Relaxed structures from a DFT study of Ta(CH3)(NH3)Cl2 adsorbed on N-terminated ε-TaN(10-11)

They can include metastable forms and reference structures, such as a clean host or a free molecule. Learned potentials proposed many of the starting structures, and made any amorphous part.

A slab (CCl2H6N49Ta49), relaxed in rev-vdW-DF2 with the first 56 atoms held:
107
Lattice="10.7408 0 0 0 10.4199 0 0 0 27.5" pbc="T T F"
N 3.712 1.023 6
N 9.083 3.628 6
N 3.712 6.233 6
N 9.083 8.838 6
Ta 5.541 0 6.553
Ta 0.17 2.605 6.553
Ta 5.541 5.21 6.553
Ta 0.17 7.815 6.553
Ta 2.224 0 6.961
N 7.594 0.559 6.961
Ta 7.594 2.605 6.961
N 2.224 3.164 6.961
Ta 2.224 5.21 6.961
N 7.594 5.769 6.961
Ta 7.594 7.815 6.961
N 2.224 8.374 6.961
Ta 9.648 0 7.369
Ta 4.277 2.605 7.369
Ta 9.648 5.21 7.369
Ta 4.277 7.815 7.369
N 0.735 1.023 7.922
N 6.106 3.628 7.922
N 0.735 6.233 7.922
N 6.106 8.838 7.922
N 5.292 1.023 8.447
N 10.662 3.628 8.447
N 5.292 6.233 8.447
N 10.662 8.838 8.447
Ta 7.12 0 9
Ta 1.75 2.605 9
Ta 7.12 5.21 9
Ta 1.75 7.815 9
Ta 3.803 0 9.408
N 9.174 0.559 9.408
Ta 9.174 2.605 9.408
N 3.803 3.164 9.408
Ta 3.803 5.21 9.408
N 9.174 5.769 9.408
Ta 9.174 7.815 9.408
N 3.803 8.374 9.408
Ta 0.486 0 9.816
Ta 5.857 2.605 9.816
Ta 0.486 5.21 9.816
Ta 5.857 7.815 9.816
N 2.315 1.023 10.369
N 7.685 3.628 10.369
N 2.315 6.233 10.369
N 7.685 8.838 10.369
N 6.872 1.023 10.894
N 1.501 3.628 10.894
N 6.872 6.233 10.894
N 1.501 8.838 10.894
Ta 8.7 0 11.447
Ta 3.33 2.605 11.447
Ta 8.7 5.21 11.447
Ta 3.33 7.815 11.447
N 5.378 3.155 11.847
N 0.018 5.78 11.834
Ta 5.393 10.399 11.842
N 0.015 0.554 11.856
Ta 0.023 2.595 11.857
Ta 5.387 5.2 11.86
Ta 0.01 7.813 11.854
N 5.39 8.359 11.862
Ta 7.43 2.599 12.265
Ta 2.075 5.202 12.279
Ta 7.451 7.824 12.273
Ta 2.074 10.418 12.259
N 3.911 1.012 12.785
N 9.262 3.624 12.789
N 3.891 6.223 12.814
N 9.261 8.846 12.813
N 8.42 1.011 13.341
N 3.049 8.814 13.318
N 3.063 3.593 13.351
N 8.412 6.22 13.382
Ta 10.348 0.012 13.929
Ta 4.981 2.586 13.92
Ta 10.297 5.24 13.876
Ta 4.99 7.797 13.94
Ta 1.492 7.84 14.234
Ta 6.863 0.006 14.257
N 1.648 0.564 14.319
Ta 1.541 2.575 14.275
N 7 3.154 14.341
Ta 6.84 5.171 14.264
N 1.604 5.796 14.337
N 6.972 8.434 14.259
Ta 3.724 0.019 14.592
Ta 9.092 2.649 14.583
Ta 3.671 5.149 14.722
Ta 9.067 7.818 14.725
N 5.387 6.17 15.129
N 0.034 8.81 15.142
N 5.367 0.961 15.164
N 0.031 3.623 15.248
Ta 1.077 4.982 16.256
H 4.194 4.536 16.827
Cl 8.318 7.405 16.929
H 0.615 7.78 16.937
C 3.322 5.22 17.001
H 3.729 6.187 17.342
N 0.966 6.963 17.465
H 2.844 4.727 17.866
H 1.848 7.239 17.913
H 0.281 6.785 18.209
Cl 0.379 3.988 18.304

A slab (CCl2H6N49Ta49), relaxed in rev-vdW-DF2 with the first 56 atoms held:
107
Lattice="10.7408 0 0 0 10.4199 0 0 0 27.5" pbc="T T F"
N 3.712 1.023 6
N 9.083 3.628 6
N 3.712 6.233 6
N 9.083 8.838 6
Ta 5.541 0 6.553
Ta 0.17 2.605 6.553
Ta 5.541 5.21 6.553
Ta 0.17 7.815 6.553
Ta 2.224 0 6.961
N 7.594 0.559 6.961
Ta 7.594 2.605 6.961
N 2.224 3.164 6.961
Ta 2.224 5.21 6.961
N 7.594 5.769 6.961
Ta 7.594 7.815 6.961
N 2.224 8.374 6.961
Ta 9.648 0 7.369
Ta 4.277 2.605 7.369
Ta 9.648 5.21 7.369
Ta 4.277 7.815 7.369
N 0.735 1.023 7.922
N 6.106 3.628 7.922
N 0.735 6.233 7.922
N 6.106 8.838 7.922
N 5.292 1.023 8.447
N 10.662 3.628 8.447
N 5.292 6.233 8.447
N 10.662 8.838 8.447
Ta 7.12 0 9
Ta 1.75 2.605 9
Ta 7.12 5.21 9
Ta 1.75 7.815 9
Ta 3.803 0 9.408
N 9.174 0.559 9.408
Ta 9.174 2.605 9.408
N 3.803 3.164 9.408
Ta 3.803 5.21 9.408
N 9.174 5.769 9.408
Ta 9.174 7.815 9.408
N 3.803 8.374 9.408
Ta 0.486 0 9.816
Ta 5.857 2.605 9.816
Ta 0.486 5.21 9.816
Ta 5.857 7.815 9.816
N 2.315 1.023 10.369
N 7.685 3.628 10.369
N 2.315 6.233 10.369
N 7.685 8.838 10.369
N 6.872 1.023 10.894
N 1.501 3.628 10.894
N 6.872 6.233 10.894
N 1.501 8.838 10.894
Ta 8.7 0 11.447
Ta 3.33 2.605 11.447
Ta 8.7 5.21 11.447
Ta 3.33 7.815 11.447
N 0.022 0.578 11.837
Ta 5.394 5.187 11.842
N 5.38 8.361 11.846
Ta 0.012 2.613 11.864
N 5.388 3.149 11.863
N 0.016 5.77 11.853
Ta 0.019 7.815 11.861
Ta 5.391 10.406 11.858
Ta 7.445 2.614 12.275
Ta 2.07 5.203 12.267
Ta 7.433 7.807 12.264
Ta 2.082 10.415 12.266
N 3.902 1.014 12.793
N 9.253 3.64 12.811
N 3.91 6.213 12.786
N 9.256 8.846 12.781
N 3.028 3.584 13.347
N 8.422 6.224 13.347
N 3.062 8.778 13.334
N 8.421 1.01 13.381
Ta 10.306 0.037 13.867
Ta 4.99 2.581 13.941
Ta 10.345 5.235 13.924
Ta 4.989 7.789 13.91
N 1.66 0.576 14.297
N 6.967 3.218 14.27
Ta 6.861 5.212 14.257
N 1.654 5.801 14.321
Ta 1.5 7.814 14.286
N 7.009 8.373 14.344
Ta 6.847 10.389 14.271
Ta 1.483 2.652 14.369
Ta 3.723 5.221 14.587
Ta 9.101 7.894 14.583
Ta 9.069 2.616 14.712
Ta 3.711 10.313 14.663
N 5.372 0.953 15.148
N 10.694 3.66 15.149
N 5.368 6.175 15.162
N 0.002 8.877 15.365
Ta 1.212 10.277 16.157
H 4.195 9.326 16.483
Cl 8.255 1.981 16.89
Cl 1.762 2.159 17.014
C 3.269 9.785 16.981
H 2.924 8.873 17.509
H 3.632 0.106 17.711
H 9.8 0.462 17.741
N 10.585 10.256 18.012
H 10.179 9.349 18.265
H 0.258 0.248 18.854

A slab (CCl2H6N49Ta49), relaxed in rev-vdW-DF2 with the first 56 atoms held:
107
Lattice="10.7408 0 0 0 10.4199 0 0 0 27.5" pbc="T T F"
N 3.712 1.023 6
N 9.083 3.628 6
N 3.712 6.233 6
N 9.083 8.838 6
Ta 5.541 0 6.553
Ta 0.17 2.605 6.553
Ta 5.541 5.21 6.553
Ta 0.17 7.815 6.553
Ta 2.224 0 6.961
N 7.594 0.559 6.961
Ta 7.594 2.605 6.961
N 2.224 3.164 6.961
Ta 2.224 5.21 6.961
N 7.594 5.769 6.961
Ta 7.594 7.815 6.961
N 2.224 8.374 6.961
Ta 9.648 0 7.369
Ta 4.277 2.605 7.369
Ta 9.648 5.21 7.369
Ta 4.277 7.815 7.369
N 0.735 1.023 7.922
N 6.106 3.628 7.922
N 0.735 6.233 7.922
N 6.106 8.838 7.922
N 5.292 1.023 8.447
N 10.662 3.628 8.447
N 5.292 6.233 8.447
N 10.662 8.838 8.447
Ta 7.12 0 9
Ta 1.75 2.605 9
Ta 7.12 5.21 9
Ta 1.75 7.815 9
Ta 3.803 0 9.408
N 9.174 0.559 9.408
Ta 9.174 2.605 9.408
N 3.803 3.164 9.408
Ta 3.803 5.21 9.408
N 9.174 5.769 9.408
Ta 9.174 7.815 9.408
N 3.803 8.374 9.408
Ta 0.486 0 9.816
Ta 5.857 2.605 9.816
Ta 0.486 5.21 9.816
Ta 5.857 7.815 9.816
N 2.315 1.023 10.369
N 7.685 3.628 10.369
N 2.315 6.233 10.369
N 7.685 8.838 10.369
N 6.872 1.023 10.894
N 1.501 3.628 10.894
N 6.872 6.233 10.894
N 1.501 8.838 10.894
Ta 8.7 0 11.447
Ta 3.33 2.605 11.447
Ta 8.7 5.21 11.447
Ta 3.33 7.815 11.447
N 5.387 3.18 11.806
Ta 0.023 7.795 11.85
N 0.003 0.552 11.85
Ta 0.015 2.595 11.866
Ta 5.381 5.212 11.853
N 0.024 5.755 11.868
N 5.384 8.363 11.852
Ta 5.398 10.4 11.856
Ta 7.431 2.602 12.291
Ta 2.082 5.219 12.283
Ta 7.443 7.811 12.261
Ta 2.055 10.405 12.265
N 3.877 1 12.774
N 9.264 3.629 12.82
N 3.893 6.244 12.807
N 9.276 8.833 12.786
N 8.433 6.217 13.319
N 8.413 0.986 13.383
N 3.05 3.608 13.37
N 3.05 8.827 13.355
Ta 4.917 2.595 13.817
Ta 10.37 5.214 13.945
Ta 4.974 7.835 13.927
Ta 10.347 10.418 13.925
Ta 6.869 5.229 14.238
N 1.628 0.549 14.331
Ta 1.494 2.558 14.261
N 1.639 5.81 14.321
Ta 1.496 7.815 14.273
N 7.008 8.389 14.311
Ta 6.858 10.384 14.274
N 6.948 3.209 14.365
Ta 3.722 0.073 14.597
Ta 9.102 7.828 14.587
Ta 9.118 2.601 14.684
Ta 3.768 5.195 14.671
N 5.428 6.236 15.133
N 0.028 3.555 15.162
N 10.738 8.79 15.164
N 5.42 1.041 15.284
Ta 5.658 2.83 16.331
Cl 8.081 1.798 16.834
Cl 3.641 4.279 17.01
H 7.701 4.711 17.186
H 6.216 5.41 17.354
N 6.731 4.526 17.48
H 3.962 1.331 17.966
C 4.979 1.741 18.113
H 5.645 0.883 18.31
H 6.751 4.298 18.482
H 4.93 2.355 19.032

A slab (CCl2H6N49Ta49), relaxed in rev-vdW-DF2 with the first 56 atoms held:
107
Lattice="10.7408 0 0 0 10.4199 0 0 0 27.5" pbc="T T F"
N 3.712 1.023 6
N 9.083 3.628 6
N 3.712 6.233 6
N 9.083 8.838 6
Ta 5.541 0 6.553
Ta 0.17 2.605 6.553
Ta 5.541 5.21 6.553
Ta 0.17 7.815 6.553
Ta 2.224 0 6.961
N 7.594 0.559 6.961
Ta 7.594 2.605 6.961
N 2.224 3.164 6.961
Ta 2.224 5.21 6.961
N 7.594 5.769 6.961
Ta 7.594 7.815 6.961
N 2.224 8.374 6.961
Ta 9.648 0 7.369
Ta 4.277 2.605 7.369
Ta 9.648 5.21 7.369
Ta 4.277 7.815 7.369
N 0.735 1.023 7.922
N 6.106 3.628 7.922
N 0.735 6.233 7.922
N 6.106 8.838 7.922
N 5.292 1.023 8.447
N 10.662 3.628 8.447
N 5.292 6.233 8.447
N 10.662 8.838 8.447
Ta 7.12 0 9
Ta 1.75 2.605 9
Ta 7.12 5.21 9
Ta 1.75 7.815 9
Ta 3.803 0 9.408
N 9.174 0.559 9.408
Ta 9.174 2.605 9.408
N 3.803 3.164 9.408
Ta 3.803 5.21 9.408
N 9.174 5.769 9.408
Ta 9.174 7.815 9.408
N 3.803 8.374 9.408
Ta 0.486 0 9.816
Ta 5.857 2.605 9.816
Ta 0.486 5.21 9.816
Ta 5.857 7.815 9.816
N 2.315 1.023 10.369
N 7.685 3.628 10.369
N 2.315 6.233 10.369
N 7.685 8.838 10.369
N 6.872 1.023 10.894
N 1.501 3.628 10.894
N 6.872 6.233 10.894
N 1.501 8.838 10.894
Ta 8.7 0 11.447
Ta 3.33 2.605 11.447
Ta 8.7 5.21 11.447
Ta 3.33 7.815 11.447
N 0.008 0.551 11.848
Ta 0.028 7.789 11.848
Ta 0.007 2.596 11.86
N 5.381 3.159 11.866
Ta 5.389 5.2 11.851
N 0.017 5.748 11.863
N 5.383 8.371 11.854
Ta 5.391 10.412 11.857
Ta 7.431 2.604 12.297
Ta 2.068 5.214 12.265
Ta 7.445 7.815 12.259
Ta 2.06 10.418 12.264
N 3.899 1.025 12.796
N 9.252 3.623 12.811
N 3.902 6.241 12.786
N 9.289 8.822 12.785
N 8.433 0.983 13.345
N 8.426 6.22 13.305
N 3.049 8.826 13.327
N 3.035 3.609 13.396
Ta 4.918 2.607 13.908
Ta 10.34 5.183 13.937
Ta 4.968 7.827 13.933
Ta 10.36 10.389 13.915
Ta 1.462 2.571 14.248
Ta 6.887 5.263 14.242
N 1.63 0.559 14.338
N 1.61 5.797 14.319
Ta 1.519 7.809 14.272
N 7.026 8.379 14.322
Ta 6.901 10.388 14.28
N 6.958 3.231 14.4
Ta 3.725 0.004 14.58
Ta 3.673 5.316 14.625
Ta 9.099 7.83 14.595
Ta 9.05 2.535 14.698
N 0.018 3.564 15.137
N 5.407 6.2 15.163
N 0.008 8.771 15.161
N 5.374 0.964 15.325
Ta 6.594 2.159 16.346
Cl 4.09 3.497 16.364
H 6.342 5.022 17.104
Cl 8.938 1.917 17.159
N 6.934 4.237 17.411
H 7.911 4.557 17.366
H 6.247 0.312 18.274
C 6.022 1.399 18.327
H 6.717 4.049 18.397
H 4.944 1.484 18.549
H 6.582 1.773 19.201

A slab (CCl2H6N49Ta49), relaxed in rev-vdW-DF2 with the first 56 atoms held:
107
Lattice="10.7408 0 0 0 10.4199 0 0 0 27.5" pbc="T T F"
N 3.712 1.023 6
N 9.083 3.628 6
N 3.712 6.233 6
N 9.083 8.838 6
Ta 5.541 0 6.553
Ta 0.17 2.605 6.553
Ta 5.541 5.21 6.553
Ta 0.17 7.815 6.553
Ta 2.224 0 6.961
N 7.594 0.559 6.961
Ta 7.594 2.605 6.961
N 2.224 3.164 6.961
Ta 2.224 5.21 6.961
N 7.594 5.769 6.961
Ta 7.594 7.815 6.961
N 2.224 8.374 6.961
Ta 9.648 0 7.369
Ta 4.277 2.605 7.369
Ta 9.648 5.21 7.369
Ta 4.277 7.815 7.369
N 0.735 1.023 7.922
N 6.106 3.628 7.922
N 0.735 6.233 7.922
N 6.106 8.838 7.922
N 5.292 1.023 8.447
N 10.662 3.628 8.447
N 5.292 6.233 8.447
N 10.662 8.838 8.447
Ta 7.12 0 9
Ta 1.75 2.605 9
Ta 7.12 5.21 9
Ta 1.75 7.815 9
Ta 3.803 0 9.408
N 9.174 0.559 9.408
Ta 9.174 2.605 9.408
N 3.803 3.164 9.408
Ta 3.803 5.21 9.408
N 9.174 5.769 9.408
Ta 9.174 7.815 9.408
N 3.803 8.374 9.408
Ta 0.486 0 9.816
Ta 5.857 2.605 9.816
Ta 0.486 5.21 9.816
Ta 5.857 7.815 9.816
N 2.315 1.023 10.369
N 7.685 3.628 10.369
N 2.315 6.233 10.369
N 7.685 8.838 10.369
N 6.872 1.023 10.894
N 1.501 3.628 10.894
N 6.872 6.233 10.894
N 1.501 8.838 10.894
Ta 8.7 0 11.447
Ta 3.33 2.605 11.447
Ta 8.7 5.21 11.447
Ta 3.33 7.815 11.447
Ta 0.025 2.578 11.848
N 0.008 5.755 11.842
Ta 0.017 7.798 11.848
N 5.399 8.384 11.844
N 0.007 0.54 11.858
N 5.386 3.167 11.855
Ta 5.4 5.207 11.861
Ta 5.396 10.416 11.864
Ta 2.059 0.005 12.262
Ta 7.439 2.6 12.272
Ta 2.061 5.203 12.259
Ta 7.452 7.807 12.287
N 3.894 1.028 12.8
N 9.282 3.608 12.784
N 3.894 6.243 12.782
N 9.27 8.825 12.801
N 8.394 0.98 13.348
N 3.057 3.621 13.342
N 8.416 6.175 13.339
N 3.041 8.838 13.328
Ta 4.988 2.637 13.93
Ta 10.359 5.19 13.912
Ta 4.918 7.879 13.892
Ta 10.351 10.393 13.936
Ta 1.505 7.787 14.25
N 1.619 0.593 14.315
Ta 1.499 2.605 14.268
N 7.041 3.139 14.338
N 1.633 5.762 14.335
Ta 6.863 0.039 14.382
Ta 6.945 5.191 14.383
N 7.007 8.389 14.362
Ta 3.7 0.052 14.596
Ta 9.085 2.623 14.596
Ta 3.716 5.286 14.567
Ta 9.095 7.73 14.687
N 0.062 8.773 15.125
N 5.308 1.048 15.155
N 0.002 3.57 15.161
N 5.332 6.304 15.267
Ta 6.592 7.519 16.228
H 9.658 6.913 16.738
Cl 7.121 5.032 17.001
C 8.852 7.662 16.962
Cl 6.821 9.855 17.102
H 9.293 8.61 17.296
H 8.352 7.198 17.834
H 4.314 7.585 17.786
N 5.254 7.319 18.104
H 5.218 6.352 18.448
H 5.496 7.944 18.88
